Relaxed structures: Cmcm TiSi2(010) on R-3m AgScO2(01-12)

8 cells of TiSi2(010) on 5 of AgScO2(01-12), with [001] along [20-2-1]; the film is strained by +1.9% and +1.0% in the plane and −0.6% along its normal. The learned potential PET-MAD placed the film on the substrate, for up to three pairs of terminations. DFT then relaxed up to 6 Å on each side of the interface, with the rest of the substrate held and the rest of the film rigid, and the same atoms of each slab alone.

The interface (35 Ag, 70 O, 35 Sc, 64 Si and 32 Ti atoms), relaxed in r2SCAN+rVV10:
236
Lattice="3.1994 6.4604 0 -12.7975 6.4604 0 0 0 44.8" pbc="T T F"
O -6.4 3.623 7.103
O -3.201 3.623 7.103
O -0.001 3.623 7.103
O -9.599 10.083 7.103
O -6.4 10.083 7.103
Ag -3.2 1.649 7.683
Ag -0.001 1.649 7.683
Sc -7.997 4.682 7.693
Sc -4.798 4.682 7.693
Sc -1.598 4.682 7.693
Sc 1.601 4.682 7.693
Ag -9.599 8.11 7.683
Ag -6.4 8.11 7.683
Ag -3.2 8.11 7.683
Sc -7.997 11.142 7.693
O -9.598 6.079 8.129
O -6.399 6.079 8.129
O -3.199 6.079 8.129
O 0 6.079 8.129
O -9.598 12.54 8.129
O -7.998 4.469 9.707
O -4.799 4.469 9.707
O -1.599 4.469 9.707
O 1.6 4.469 9.707
O -7.998 10.929 9.707
Sc -9.598 5.757 10.213
Sc -6.399 5.757 10.213
Sc -3.2 5.757 10.213
Sc 0 5.757 10.213
Sc -9.598 12.217 10.213
Ag -4.798 2.486 10.289
Ag -1.599 2.486 10.289
Ag -11.197 8.946 10.289
Ag -7.998 8.946 10.289
Ag -4.798 8.946 10.289
O -11.197 6.96 10.824
O -7.997 6.96 10.824
O -4.798 6.96 10.824
O -1.599 6.96 10.824
O 1.601 6.96 10.824
O -9.598 5.272 12.283
O -6.399 5.272 12.283
O -3.199 5.272 12.283
O 0 5.272 12.283
O -9.598 11.732 12.283
Ag -6.399 3.292 12.874
Ag -3.199 3.292 12.874
Ag 0 3.292 12.874
Sc -11.198 6.522 12.874
Sc -7.999 6.522 12.874
Sc -4.799 6.522 12.874
Sc -1.6 6.522 12.874
Sc 1.6 6.522 12.874
Ag -9.598 9.752 12.874
Ag -6.399 9.752 12.874
O 0 1.311 13.465
O -9.598 7.772 13.465
O -6.399 7.772 13.465
O -3.199 7.772 13.465
O 0 7.772 13.465
O -11.198 6.064 14.938
O -7.999 6.064 14.938
O -4.799 6.064 14.938
O -1.6 6.064 14.938
O 1.6 6.064 14.938
Sc 0 0.854 15.529
Ag -7.999 4.084 15.529
Ag -4.799 4.084 15.529
Ag -1.6 4.084 15.529
Ag 1.6 4.084 15.529
Sc -9.598 7.314 15.529
Sc -6.399 7.314 15.529
Sc -3.199 7.314 15.529
Sc 0 7.314 15.529
Ag -7.999 10.544 15.529
O -1.6 2.103 16.12
O -11.198 8.564 16.12
O -7.999 8.564 16.12
O -4.799 8.564 16.12
O -1.6 8.564 16.12
O 0 0.396 17.593
O -9.598 6.856 17.593
O -6.399 6.856 17.593
O -3.199 6.856 17.593
O 0 6.856 17.593
Sc -1.6 1.646 18.184
Ag -9.598 4.876 18.184
Ag -6.399 4.876 18.184
Ag -3.199 4.876 18.184
Ag 0 4.876 18.184
Sc -11.198 8.106 18.184
Sc -7.999 8.106 18.184
Sc -4.799 8.106 18.184
Sc -1.6 8.106 18.184
Ag -9.598 11.336 18.184
O -3.199 2.896 18.775
O 0 2.896 18.775
O -9.598 9.356 18.775
O -6.399 9.356 18.775
O -3.199 9.356 18.775
O -1.613 1.22 20.232
O -11.183 7.644 20.205
O -7.995 7.641 20.236
O -1.585 7.63 20.248
O -4.799 7.645 20.252
Sc 0 2.468 20.777
Ag -11.193 5.659 20.812
Ag 1.594 5.707 20.83
Sc -9.59 8.855 20.805
Sc -6.393 8.886 20.832
Sc -3.217 2.424 20.881
Ag -1.599 5.63 20.931
Ag -7.966 5.66 20.897
Sc -3.181 8.85 20.883
Ag -4.791 5.678 21.003
O 1.601 3.723 21.397
O -4.784 10.133 21.541
O -8.018 10.151 21.477
O -1.571 3.621 21.616
O -4.785 3.664 21.623
O 0.156 1.8 22.658
O -3.172 8.321 22.838
O -9.647 8.434 22.832
O -6.466 8.415 22.809
O -3.244 1.812 22.882
Ag -9.461 12.778 23.33
Sc -11.125 9.673 23.36
Sc -1.52 2.729 23.498
Sc -8.039 9.548 23.457
Sc -4.846 9.482 23.475
Sc -4.782 3.009 23.597
Ag 0.585 6.427 24.24
O -9.66 10.92 24.272
Ag -9.794 6.683 24.356
Ag -3.836 6.679 24.393
Ag -6.675 6.768 24.367
O -6.508 10.503 24.433
O -2.778 3.982 24.473
O 0.241 3.141 24.762
O -6.483 3.485 24.794
Ti 2.619 5.509 26.057
Ti -2.28 4.12 26.249
Ti -6.86 10.546 26.262
Ti 0.913 2.474 26.379
Ti -3.649 9.031 26.416
Ti -5.443 5.618 26.474
Ti -8.488 7.33 26.592
Ti -0.633 7.294 26.561
Si -11.001 6.513 26.705
Si -1.424 1.602 26.826
Si -6.086 8.118 26.784
Si -9.34 9.669 26.803
Si 0.182 4.916 26.867
Si -3.011 6.522 26.857
Si -4.511 3.237 27.028
Si -7.798 4.929 27.026
Si -8.602 11.363 28.342
Si -0.601 3.265 28.434
Si -10.199 8.093 28.415
Si -3.755 4.922 28.519
Si 1.042 6.481 28.45
Si -6.929 6.556 28.526
Si -2.174 8.086 28.544
Si -5.364 9.711 28.516
Ti 0.219 0.838 29.058
Ti -2.974 2.477 29.09
Ti -6.156 4.087 29.108
Ti 1.829 4.071 29.063
Ti -9.4 5.693 29.072
Ti -1.37 5.688 29.1
Ti -4.548 7.32 29.104
Ti -7.779 8.954 29.056
Si 1.025 2.464 31.039
Si 2.633 5.687 31.032
Si -8.573 7.317 31.045
Si -6.979 10.548 31.036
Si -1.364 1.651 31.068
Si -4.567 3.275 31.094
Si -2.168 4.084 31.056
Si -7.769 4.894 31.079
Si 0.239 4.883 31.067
Si -5.362 5.697 31.066
Si -10.975 6.511 31.064
Si -2.959 6.507 31.093
Si -0.567 7.309 31.058
Si -6.17 8.124 31.078
Si -3.768 8.932 31.067
Si -9.385 9.743 31.059
Ti -0.57 3.276 33.034
Ti -3.77 4.891 33.034
Ti -6.969 6.506 33.034
Ti 1.029 6.506 33.034
Ti -10.168 8.121 33.034
Ti -2.17 8.121 33.034
Ti -5.369 9.736 33.034
Ti -8.569 11.352 33.034
Si 0.23 0.854 33.633
Si -2.97 2.469 33.633
Si -6.169 4.084 33.633
Si 1.83 4.084 33.633
Si -9.368 5.699 33.633
Si -1.37 5.699 33.633
Si -4.569 7.314 33.633
Si -7.769 8.929 33.633
Si 1.029 2.468 35.249
Si -2.17 4.083 35.249
Si -5.37 5.699 35.249
Si 2.629 5.699 35.249
Si -8.569 7.314 35.249
Si -0.571 7.314 35.249
Si -3.77 8.929 35.249
Si -6.969 10.544 35.249
Ti -1.37 1.66 35.721
Ti -4.569 3.275 35.721
Ti -7.769 4.89 35.721
Ti 0.23 4.89 35.721
Ti -10.968 6.505 35.721
Ti -2.969 6.505 35.721
Ti -6.169 8.12 35.721
Ti -9.368 9.735 35.721
Si 0.23 0.854 37.738
Si -2.969 2.469 37.738
Si -0.564 3.275 37.724
Si -6.169 4.084 37.738
Si 1.83 4.084 37.738
Si -3.764 4.891 37.724
Si -9.368 5.699 37.738
Si -1.37 5.699 37.738
Si -6.963 6.506 37.724
Si 1.035 6.506 37.724
Si -4.569 7.314 37.738
Si -10.163 8.121 37.724
Si -2.164 8.121 37.724
Si -7.768 8.93 37.738
Si -5.364 9.736 37.724
Si -8.563 11.351 37.724

The strained slab of Cmcm TiSi2(010) alone (64 Si and 32 Ti atoms), relaxed in r2SCAN+rVV10:
96
Lattice="3.1994 6.4604 0 -12.7975 6.4604 0 0 0 25.6" pbc="T T F"
Ti 1.054 2.548 7.183
Ti -2.145 4.163 7.183
Ti -5.344 5.778 7.183
Ti 2.654 5.778 7.183
Ti -8.544 7.393 7.183
Ti -0.545 7.393 7.183
Ti -3.745 9.008 7.183
Ti -6.944 10.623 7.183
Si -1.345 1.74 7.305
Si -4.545 3.355 7.305
Si -7.744 4.97 7.305
Si 0.255 4.97 7.305
Si -10.943 6.586 7.305
Si -2.945 6.585 7.305
Si -6.144 8.201 7.305
Si -9.344 9.816 7.305
Si -0.545 3.355 9.059
Si -3.745 4.97 9.059
Si -6.944 6.586 9.059
Si 1.054 6.585 9.059
Si -10.144 8.201 9.059
Si -2.145 8.201 9.059
Si -5.345 9.816 9.059
Si -8.544 11.431 9.059
Ti 0.255 0.933 9.707
Ti -2.945 2.548 9.707
Ti -6.144 4.163 9.707
Ti 1.854 4.163 9.707
Ti -9.344 5.778 9.707
Ti -1.345 5.778 9.707
Ti -4.545 7.393 9.707
Ti -7.744 9.008 9.707
Si -1.345 1.74 11.713
Si 1.054 2.548 11.677
Si -4.544 3.355 11.713
Si -2.145 4.163 11.677
Si -7.744 4.97 11.713
Si 0.255 4.97 11.713
Si -5.344 5.778 11.677
Si 2.654 5.778 11.677
Si -10.943 6.586 11.713
Si -2.945 6.585 11.713
Si -8.544 7.393 11.677
Si -0.545 7.393 11.677
Si -6.144 8.201 11.713
Si -3.745 9.008 11.677
Si -9.344 9.816 11.713
Si -6.944 10.623 11.677
Ti -0.545 3.355 13.669
Ti -3.745 4.971 13.669
Ti -6.944 6.586 13.669
Ti 1.054 6.586 13.669
Ti -10.144 8.201 13.669
Ti -2.145 8.201 13.669
Ti -5.344 9.816 13.669
Ti -8.544 11.431 13.669
Si 0.255 0.933 14.269
Si -2.945 2.548 14.269
Si -6.144 4.163 14.269
Si 1.854 4.163 14.269
Si -9.343 5.778 14.269
Si -1.345 5.778 14.269
Si -4.544 7.393 14.269
Si -7.744 9.008 14.269
Si 1.054 2.548 15.884
Si -2.145 4.163 15.884
Si -5.345 5.778 15.884
Si 2.654 5.778 15.884
Si -8.544 7.393 15.884
Si -0.546 7.393 15.884
Si -3.745 9.008 15.884
Si -6.945 10.623 15.884
Ti -1.345 1.739 16.356
Ti -4.544 3.354 16.356
Ti -7.744 4.969 16.356
Ti 0.255 4.969 16.356
Ti -10.943 6.584 16.356
Ti -2.945 6.584 16.356
Ti -6.144 8.199 16.356
Ti -9.343 9.814 16.356
Si 0.255 0.933 18.374
Si -2.944 2.549 18.374
Si -0.54 3.355 18.36
Si -6.144 4.164 18.374
Si 1.855 4.164 18.374
Si -3.739 4.97 18.36
Si -9.343 5.779 18.374
Si -1.345 5.779 18.374
Si -6.938 6.585 18.36
Si 1.06 6.585 18.36
Si -4.544 7.394 18.374
Si -10.138 8.2 18.36
Si -2.139 8.2 18.36
Si -7.744 9.009 18.374
Si -5.339 9.815 18.36
Si -8.538 11.43 18.36

The interface (35 Ag, 70 O, 35 Sc, 64 Si and 32 Ti atoms), relaxed in r2SCAN+rVV10:
236
Lattice="3.1994 6.4604 0 -12.7975 6.4604 0 0 0 44.8" pbc="T T F"
O -6.4 3.623 6.978
O -3.201 3.623 6.978
O -0.001 3.623 6.978
O -9.599 10.083 6.978
O -6.4 10.083 6.978
Ag -3.2 1.649 7.558
Ag -0.001 1.649 7.558
Sc -7.997 4.682 7.568
Sc -4.798 4.682 7.568
Sc -1.598 4.682 7.568
Sc 1.601 4.682 7.568
Ag -9.599 8.11 7.558
Ag -6.4 8.11 7.558
Ag -3.2 8.11 7.558
Sc -7.997 11.142 7.568
O -9.598 6.079 8.004
O -6.399 6.079 8.004
O -3.199 6.079 8.004
O 0 6.079 8.004
O -9.598 12.54 8.004
O -7.998 4.469 9.582
O -4.799 4.469 9.582
O -1.599 4.469 9.582
O 1.6 4.469 9.582
O -7.998 10.929 9.582
Sc -9.598 5.757 10.088
Sc -6.399 5.757 10.088
Sc -3.2 5.757 10.088
Sc 0 5.757 10.088
Sc -9.598 12.217 10.088
Ag -4.798 2.486 10.164
Ag -1.599 2.486 10.164
Ag -11.197 8.946 10.164
Ag -7.998 8.946 10.164
Ag -4.798 8.946 10.164
O -11.197 6.96 10.699
O -7.997 6.96 10.699
O -4.798 6.96 10.699
O -1.599 6.96 10.699
O 1.601 6.96 10.699
O -9.598 5.272 12.158
O -6.399 5.272 12.158
O -3.199 5.272 12.158
O 0 5.272 12.158
O -9.598 11.732 12.158
Ag -6.399 3.292 12.749
Ag -3.199 3.292 12.749
Ag 0 3.292 12.749
Sc -11.198 6.522 12.749
Sc -7.999 6.522 12.749
Sc -4.799 6.522 12.749
Sc -1.6 6.522 12.749
Sc 1.6 6.522 12.749
Ag -9.598 9.752 12.749
Ag -6.399 9.752 12.749
O 0 1.311 13.34
O -9.598 7.772 13.34
O -6.399 7.772 13.34
O -3.199 7.772 13.34
O 0 7.772 13.34
O -11.198 6.064 14.813
O -7.999 6.064 14.813
O -4.799 6.064 14.813
O -1.6 6.064 14.813
O 1.6 6.064 14.813
Sc 0 0.854 15.404
Ag -7.999 4.084 15.404
Ag -4.799 4.084 15.404
Ag -1.6 4.084 15.404
Ag 1.6 4.084 15.404
Sc -9.598 7.314 15.404
Sc -6.399 7.314 15.404
Sc -3.199 7.314 15.404
Sc 0 7.314 15.404
Ag -7.999 10.544 15.404
O -1.6 2.103 15.995
O -11.198 8.564 15.995
O -7.999 8.564 15.995
O -4.799 8.564 15.995
O -1.6 8.564 15.995
O 0 0.396 17.468
O -9.598 6.856 17.468
O -6.399 6.856 17.468
O -3.199 6.856 17.468
O 0 6.856 17.468
Sc -1.6 1.646 18.059
Ag -9.598 4.876 18.059
Ag -6.399 4.876 18.059
Ag -3.199 4.876 18.059
Ag 0 4.876 18.059
Sc -11.198 8.106 18.059
Sc -7.999 8.106 18.059
Sc -4.799 8.106 18.059
Sc -1.6 8.106 18.059
Ag -9.598 11.336 18.059
O -3.199 2.896 18.65
O 0 2.896 18.65
O -9.598 9.356 18.65
O -6.399 9.356 18.65
O -3.199 9.356 18.65
O -1.605 1.224 20.126
O -11.231 7.621 20.112
O -7.992 7.605 20.087
O -4.788 7.627 20.091
O -1.576 7.673 20.111
Sc 0.005 2.421 20.724
Sc -3.201 2.477 20.698
Ag 1.594 5.677 20.695
Sc -9.585 8.808 20.714
Sc -6.401 8.854 20.681
Sc -3.213 8.86 20.712
Ag -8.002 12.073 20.712
Ag -8.004 5.637 20.765
Ag -4.802 5.673 20.822
Ag -1.575 5.699 20.764
O 1.632 3.685 21.314
O -4.823 3.672 21.436
O -1.608 3.72 21.414
O -7.989 10.081 21.354
O -4.81 10.109 21.384
O -6.375 8.26 22.636
O -3.165 1.933 22.698
O -9.65 8.307 22.686
O -3.193 8.292 22.671
O -0.004 2.038 22.763
Sc -4.871 2.962 23.349
Ag 0.101 6.425 23.317
Sc -7.944 9.42 23.331
Sc -4.891 9.464 23.333
Sc -11.09 9.615 23.271
Sc -1.6 3.159 23.383
O 0.185 4.469 24.122
Ag -3.698 6.574 24.104
Ag -9.108 6.356 24.163
O -9.46 10.527 24.189
O -6.43 10.48 24.233
Ag -6.399 6.846 24.295
O -3.287 3.876 24.41
Ag -12.325 7.042 24.365
O -6.569 3.736 24.523
Si -7.046 4.986 25.652
Si 0.603 4.962 25.79
Si -9.161 10.08 25.839
Si -3.914 3.602 26.014
Si -10.613 6.734 26.237
Si -0.947 1.893 26.291
Si -2.41 6.723 26.259
Si -5.686 8.341 26.379
Ti -6.538 10.72 26.424
Ti -8.221 7.641 26.606
Ti -3.174 9.155 26.612
Ti -4.79 5.968 26.733
Ti -0.066 7.495 26.698
Ti -1.661 4.319 26.824
Ti -11.381 9.134 26.822
Ti -9.8 12.396 26.77
Si -8.905 5.928 28.538
Si -5.682 4.323 28.609
Si -6.509 6.75 28.584
Si -7.332 9.189 28.582
Si -4.894 9.978 28.562
Si -8.108 11.566 28.62
Si -2.499 2.687 28.691
Si -3.284 5.12 28.709
Si -0.88 5.926 28.702
Si 1.485 6.725 28.721
Si -12.127 7.527 28.707
Si -4.079 7.556 28.65
Si -9.715 8.362 28.666
Si -1.686 8.362 28.664
Si -10.527 10.762 28.691
Si -0.107 3.5 28.75
Ti -7.308 5.124 30.625
Ti -10.493 6.718 30.64
Ti -5.709 8.371 30.615
Ti -0.916 1.888 30.709
Ti -4.114 3.505 30.682
Ti 0.701 5.124 30.724
Ti -2.494 6.751 30.681
Ti -8.905 9.969 30.672
Si -1.705 4.316 31.238
Si -4.905 5.932 31.238
Si -8.104 7.547 31.238
Si -0.106 7.547 31.238
Si -11.304 9.162 31.238
Si -3.305 9.162 31.238
Si -6.505 10.777 31.238
Si -9.704 12.392 31.238
Si -2.504 2.7 32.806
Si -5.704 4.316 32.806
Si -8.903 5.931 32.806
Si -0.905 5.931 32.806
Si -12.102 7.546 32.806
Si -4.104 7.546 32.806
Si -7.303 9.161 32.806
Si -10.503 10.776 32.806
Ti -0.103 3.508 33.366
Ti -3.302 5.123 33.366
Ti -6.501 6.738 33.366
Ti 1.497 6.738 33.366
Ti -9.701 8.353 33.366
Ti -1.702 8.353 33.366
Ti -4.902 9.968 33.366
Ti -8.101 11.583 33.366
Si -0.902 1.895 35.36
Si -4.101 3.51 35.36
Si -1.698 4.319 35.378
Si -7.3 5.126 35.36
Si 0.698 5.126 35.36
Si -4.898 5.935 35.378
Si -10.5 6.741 35.36
Si -2.501 6.741 35.36
Si -8.097 7.55 35.378
Si -0.099 7.55 35.378
Si -5.701 8.356 35.36
Si -11.297 9.165 35.378
Si -3.298 9.165 35.378
Si -8.9 9.971 35.36
Si -6.498 10.78 35.378
Si -9.697 12.395 35.378
Ti -2.505 2.701 37.329
Ti -5.705 4.316 37.329
Ti -8.904 5.931 37.329
Ti -0.905 5.931 37.329
Ti -12.103 7.546 37.329
Ti -4.105 7.546 37.329
Ti -7.304 9.161 37.329
Ti -10.504 10.776 37.329
Si -0.105 3.507 37.874
Si -3.305 5.122 37.874
Si -6.504 6.737 37.874
Si 1.494 6.737 37.874
Si -9.703 8.352 37.874
Si -1.705 8.352 37.874
Si -4.904 9.967 37.874
Si -8.104 11.582 37.874

The strained slab of Cmcm TiSi2(010) alone (64 Si and 32 Ti atoms), relaxed in r2SCAN+rVV10:
96
Lattice="3.1994 6.4604 0 -12.7975 6.4604 0 0 0 25.6" pbc="T T F"
Si -0.904 1.919 7.048
Si -4.103 3.534 7.048
Si -7.302 5.149 7.048
Si 0.696 5.149 7.048
Si -10.502 6.764 7.048
Si -2.503 6.764 7.048
Si -5.703 8.379 7.048
Si -8.902 9.994 7.048
Ti -1.704 4.341 7.471
Ti -4.903 5.957 7.471
Ti -8.102 7.572 7.471
Ti -0.104 7.572 7.471
Ti -11.302 9.187 7.471
Ti -3.303 9.187 7.471
Ti -6.503 10.802 7.471
Ti -9.702 12.417 7.471
Si -2.503 2.727 9.448
Si -0.104 3.534 9.444
Si -5.703 4.342 9.448
Si -3.303 5.149 9.444
Si -8.902 5.957 9.448
Si -0.904 5.957 9.448
Si -6.503 6.764 9.444
Si 1.496 6.764 9.444
Si -12.102 7.572 9.448
Si -4.103 7.572 9.448
Si -9.702 8.379 9.444
Si -1.704 8.379 9.444
Si -7.303 9.187 9.448
Si -4.903 9.994 9.444
Si -10.502 10.802 9.448
Si -8.102 11.61 9.444
Ti -0.904 1.919 11.433
Ti -4.104 3.534 11.433
Ti -7.303 5.149 11.433
Ti 0.695 5.149 11.433
Ti -10.502 6.764 11.433
Ti -2.504 6.764 11.433
Ti -5.703 8.38 11.433
Ti -8.903 9.995 11.433
Si -1.704 4.342 12.021
Si -4.904 5.957 12.021
Si -8.103 7.572 12.021
Si -0.105 7.572 12.021
Si -11.303 9.187 12.021
Si -3.304 9.187 12.021
Si -6.504 10.802 12.021
Si -9.703 12.417 12.021
Si -2.503 2.726 13.588
Si -5.703 4.341 13.588
Si -8.902 5.956 13.588
Si -0.904 5.956 13.588
Si -12.101 7.571 13.588
Si -4.103 7.571 13.588
Si -7.302 9.186 13.588
Si -10.502 10.801 13.588
Ti -0.102 3.533 14.148
Ti -3.301 5.148 14.148
Ti -6.5 6.763 14.148
Ti 1.498 6.763 14.148
Ti -9.7 8.378 14.148
Ti -1.701 8.378 14.148
Ti -4.901 9.993 14.148
Ti -8.1 11.608 14.148
Si -0.901 1.921 16.143
Si -4.1 3.536 16.143
Si -7.3 5.151 16.143
Si 0.699 5.151 16.143
Si -10.499 6.766 16.143
Si -2.5 6.766 16.143
Si -5.7 8.381 16.143
Si -8.899 9.996 16.143
Si -1.698 4.345 16.16
Si -4.897 5.96 16.16
Si -8.096 7.575 16.16
Si -0.098 7.575 16.16
Si -11.296 9.19 16.16
Si -3.297 9.19 16.16
Si -6.497 10.805 16.16
Si -9.696 12.42 16.16
Ti -2.504 2.726 18.112
Ti -5.704 4.341 18.112
Ti -8.903 5.956 18.112
Ti -0.905 5.956 18.112
Ti -12.102 7.571 18.112
Ti -4.104 7.571 18.112
Ti -7.303 9.186 18.112
Ti -10.503 10.801 18.112
Si -0.104 3.532 18.657
Si -3.304 5.147 18.657
Si -6.503 6.762 18.657
Si 1.495 6.762 18.657
Si -9.703 8.377 18.657
Si -1.704 8.377 18.657
Si -4.903 9.992 18.657
Si -8.103 11.608 18.657

The interface (35 Ag, 70 O, 35 Sc, 64 Si and 32 Ti atoms), relaxed in r2SCAN+rVV10:
236
Lattice="3.1994 6.4604 0 -12.7975 6.4604 0 0 0 44.8" pbc="T T F"
O -6.4 3.623 7.194
O -3.201 3.623 7.194
O -0.001 3.623 7.194
O -9.599 10.083 7.194
O -6.4 10.083 7.194
Ag -3.2 1.649 7.774
Ag -0.001 1.649 7.774
Sc -7.997 4.682 7.784
Sc -4.798 4.682 7.784
Sc -1.598 4.682 7.784
Sc 1.601 4.682 7.784
Ag -9.599 8.11 7.774
Ag -6.4 8.11 7.774
Ag -3.2 8.11 7.774
Sc -7.997 11.142 7.784
O -9.598 6.079 8.22
O -6.399 6.079 8.22
O -3.199 6.079 8.22
O 0 6.079 8.22
O -9.598 12.54 8.22
O -7.998 4.469 9.798
O -4.799 4.469 9.798
O -1.599 4.469 9.798
O 1.6 4.469 9.798
O -7.998 10.929 9.798
Sc -9.598 5.757 10.303
Sc -6.399 5.757 10.303
Sc -3.2 5.757 10.303
Sc 0 5.757 10.303
Sc -9.598 12.217 10.303
Ag -4.798 2.486 10.38
Ag -1.599 2.486 10.38
Ag -11.197 8.946 10.38
Ag -7.998 8.946 10.38
Ag -4.798 8.946 10.38
O -11.197 6.96 10.915
O -7.997 6.96 10.915
O -4.798 6.96 10.915
O -1.599 6.96 10.915
O 1.601 6.96 10.915
O -9.598 5.272 12.374
O -6.399 5.272 12.374
O -3.199 5.272 12.374
O 0 5.272 12.374
O -9.598 11.732 12.374
Ag -6.399 3.292 12.965
Ag -3.199 3.292 12.965
Ag 0 3.292 12.965
Sc -11.198 6.522 12.965
Sc -7.999 6.522 12.965
Sc -4.799 6.522 12.965
Sc -1.6 6.522 12.965
Sc 1.6 6.522 12.965
Ag -9.598 9.752 12.965
Ag -6.399 9.752 12.965
O 0 1.311 13.556
O -9.598 7.772 13.556
O -6.399 7.772 13.556
O -3.199 7.772 13.556
O 0 7.772 13.556
O -11.198 6.064 15.029
O -7.999 6.064 15.029
O -4.799 6.064 15.029
O -1.6 6.064 15.029
O 1.6 6.064 15.029
Sc 0 0.854 15.62
Ag -7.999 4.084 15.62
Ag -4.799 4.084 15.62
Ag -1.6 4.084 15.62
Ag 1.6 4.084 15.62
Sc -9.598 7.314 15.62
Sc -6.399 7.314 15.62
Sc -3.199 7.314 15.62
Sc 0 7.314 15.62
Ag -7.999 10.544 15.62
O -1.6 2.103 16.211
O -11.198 8.564 16.211
O -7.999 8.564 16.211
O -4.799 8.564 16.211
O -1.6 8.564 16.211
O 0 0.396 17.684
O -9.598 6.856 17.684
O -6.399 6.856 17.684
O -3.199 6.856 17.684
O 0 6.856 17.684
Sc -1.6 1.646 18.275
Ag -9.598 4.876 18.275
Ag -6.399 4.876 18.275
Ag -3.199 4.876 18.275
Ag 0 4.876 18.275
Sc -11.198 8.106 18.275
Sc -7.999 8.106 18.275
Sc -4.799 8.106 18.275
Sc -1.6 8.106 18.275
Ag -9.598 11.336 18.275
O -3.199 2.896 18.866
O 0 2.896 18.866
O -9.598 9.356 18.866
O -6.399 9.356 18.866
O -3.199 9.356 18.866
O -1.578 1.216 20.325
O -7.997 7.636 20.336
O -4.813 7.609 20.319
O -11.213 7.668 20.338
O -1.6 7.65 20.316
Ag 1.6 5.694 20.849
Sc -3.184 2.398 20.945
Sc -0.006 2.48 20.936
Ag -11.184 5.682 20.898
Ag -1.61 5.658 20.876
Sc -6.391 8.849 20.91
Sc -9.616 8.894 20.916
Sc -3.208 8.855 20.914
Ag -8.001 5.646 20.96
Ag -4.804 5.61 21.013
O -1.666 3.695 21.511
O 1.629 3.739 21.459
O -7.957 10.166 21.515
O -4.789 10.125 21.63
O -4.828 3.603 21.707
O -3.284 8.194 22.841
O -3.092 1.867 22.941
O -6.422 8.398 22.939
O -9.641 8.583 22.914
O 0.037 2.112 22.976
Sc 1.532 3.454 23.522
Sc -7.997 9.632 23.466
Sc -4.802 2.723 23.562
Sc -1.54 3.336 23.574
Sc -4.818 9.477 23.574
O -0.051 4.636 23.652
Ag -9.44 6.838 24.232
Ag -3.713 6.599 24.317
Ag -12.399 6.907 24.332
Ag 0.37 6.69 24.444
O -6.419 10.746 24.421
O -9.364 10.701 24.588
O -3.528 3.964 24.67
Ag -6.571 7.04 24.695
O -6.363 3.436 24.798
Si -6.41 11.175 26.079
Si -3.832 4.05 26.334
Si -9.07 10.527 26.252
Si -0.877 2.439 26.401
Si -3.364 9.749 26.439
Si -4.859 6.431 26.51
Si -10.53 7.156 26.483
Si -2.4 7.193 26.53
Si -8.19 8.135 26.498
Si 1.452 3.128 26.589
Si 0.697 5.589 26.617
Si -7.418 5.661 26.586
Si -0.076 8.004 26.611
Si -5.66 8.825 26.614
Si 3.044 6.511 26.683
Si -1.565 4.864 26.754
Ti -5.653 4.818 28.377
Ti -2.465 3.206 28.547
Ti 2.347 4.836 28.531
Ti -8.857 6.511 28.542
Ti -4.043 8.043 28.48
Ti -7.245 9.708 28.477
Ti 0.734 1.589 28.56
Ti -0.86 6.488 28.639
Si -0.066 4.037 29.09
Si -3.254 5.634 29.105
Si -6.455 7.272 29.087
Si 1.549 7.261 29.122
Si -9.65 8.895 29.092
Si -1.665 8.887 29.105
Si -4.867 10.512 29.056
Si -8.038 12.096 29.083
Si -0.858 2.421 30.708
Si -4.06 4.035 30.708
Si -7.253 5.644 30.678
Si 0.749 5.642 30.715
Si -10.443 7.257 30.68
Si -2.467 7.27 30.695
Si -5.648 8.887 30.668
Si -8.841 10.493 30.695
Ti 1.546 3.226 31.253
Ti -1.654 4.841 31.253
Ti -4.853 6.456 31.253
Ti 3.145 6.456 31.253
Ti -8.053 8.071 31.253
Ti -0.054 8.071 31.253
Ti -3.254 9.686 31.253
Ti -6.453 11.301 31.253
Si 0.746 1.61 33.226
Si -2.453 3.225 33.226
Si -0.054 4.032 33.234
Si -5.653 4.841 33.226
Si 2.346 4.841 33.226
Si -3.253 5.647 33.234
Si -8.852 6.456 33.226
Si -0.854 6.456 33.226
Si -6.453 7.263 33.234
Si 1.546 7.263 33.234
Si -4.053 8.071 33.226
Si -9.652 8.878 33.234
Si -1.654 8.878 33.234
Si -7.253 9.686 33.226
Si -4.853 10.493 33.234
Si -8.053 12.108 33.234
Ti -0.856 2.414 35.185
Ti -4.056 4.029 35.185
Ti -7.255 5.644 35.185
Ti 0.743 5.644 35.185
Ti -10.454 7.259 35.185
Ti -2.456 7.259 35.185
Ti -5.656 8.874 35.185
Ti -8.855 10.489 35.185
Si 1.543 3.224 35.819
Si -1.657 4.839 35.819
Si -4.856 6.454 35.819
Si 3.142 6.454 35.819
Si -8.056 8.069 35.819
Si -0.057 8.069 35.819
Si -3.256 9.685 35.819
Si -6.456 11.3 35.819
Si 0.743 1.61 37.534
Si -2.456 3.225 37.534
Si -5.655 4.84 37.534
Si 2.343 4.84 37.534
Si -8.855 6.455 37.534
Si -0.856 6.455 37.534
Si -4.056 8.07 37.534
Si -7.255 9.685 37.534
Ti -0.057 4.031 37.708
Ti -3.256 5.646 37.708
Ti -6.456 7.261 37.708
Ti 1.543 7.261 37.708
Ti -9.655 8.876 37.708
Ti -1.657 8.876 37.708
Ti -4.856 10.491 37.708
Ti -8.055 12.106 37.708
